Relaxed point defects in Ba2CoSbO6 (C2/m)

Each is one defect in a periodic cell, named by the atoms that it adds and removes. Nearby atoms may have rearranged, and its site needn't be the most stable one. Unless it was free, the lattice is the bulk crystal's, which may come from another functional.

One O vacancy (Ba16Co8O47Sb8), relaxed in r2SCAN+U:
79
Lattice="9.9258 5.8329 -0.0005 -19.8516 0 0.0011 6.4441 0 9.5528" pbc="T T T"
Co -4.987 2.869 0.025
Co 9.861 5.815 0.047
Co -0.102 5.703 0.11
O -8.258 0.138 0.98
O -10.811 1.57 1.003
O -13.372 2.885 1.122
O -5.909 4.438 1.111
O 4.053 4.375 1.111
O -8.415 5.821 1.137
O -15.838 1.451 1.155
O -0.886 1.468 1.176
O -3.327 2.935 1.202
O -10.895 4.413 1.211
Ba -3.392 0.007 1.32
O -5.765 1.436 1.283
Ba 1.586 2.909 1.296
O -0.859 4.335 1.34
Ba -3.386 5.761 1.294
Ba -8.299 2.914 1.418
Sb -11.664 2.892 2.154
Sb -6.711 5.826 2.183
Sb 3.225 5.821 2.154
Sb -1.728 2.865 2.259
O -7.488 1.259 3.532
O 2.443 1.268 3.536
O -12.415 1.556 3.474
O -10.195 2.871 3.539
O 7.393 4.143 3.527
O -7.471 4.511 3.527
O 2.404 4.508 3.465
O -5.225 5.813 3.545
O -2.518 1.543 3.609
O -2.511 4.123 3.65
O 4.678 5.748 3.56
O -0.292 2.808 3.675
Ba -5.084 2.861 3.726
Ba 4.842 2.885 3.699
Ba -0.108 5.797 3.805
Ba 9.811 5.764 3.769
Co -11.702 2.853 4.748
Co 3.157 5.78 4.741
Co -1.804 2.817 4.837
Co -6.732 5.8 4.764
Ba -13.397 0.019 5.728
Ba 6.425 5.695 5.684
Ba -8.397 2.864 5.76
Ba 1.592 2.866 5.75
O -6.024 1.243 5.966
O 3.937 1.262 5.997
O -10.962 1.568 5.993
O 6.638 2.844 5.959
O -1.015 4.211 6.037
O 8.879 4.152 5.98
O -5.982 4.509 5.995
O 3.889 4.466 5.96
O 1.657 5.793 5.963
O 11.617 5.793 5.976
O -1.114 1.529 6.145
O -3.311 2.817 6.116
Sb 8.115 2.865 7.339
Sb -1.76 3.001 7.34
Sb 3.156 5.779 7.326
Sb 13.105 5.8 7.346
Ba -5.23 2.879 8.206
Ba 9.826 5.743 8.226
Ba -10.038 0.019 8.268
Ba 4.775 2.897 8.263
O 2.313 4.35 8.341
O 4.849 5.808 8.309
O -7.604 1.377 8.392
O 2.371 1.371 8.395
O 7.331 1.411 8.384
O 9.839 2.861 8.368
O 7.329 4.304 8.381
O 12.296 4.341 8.373
O 14.813 5.801 8.39
O -2.733 4.132 8.537
O -0.369 2.649 8.572
Co -8.477 2.888 9.546
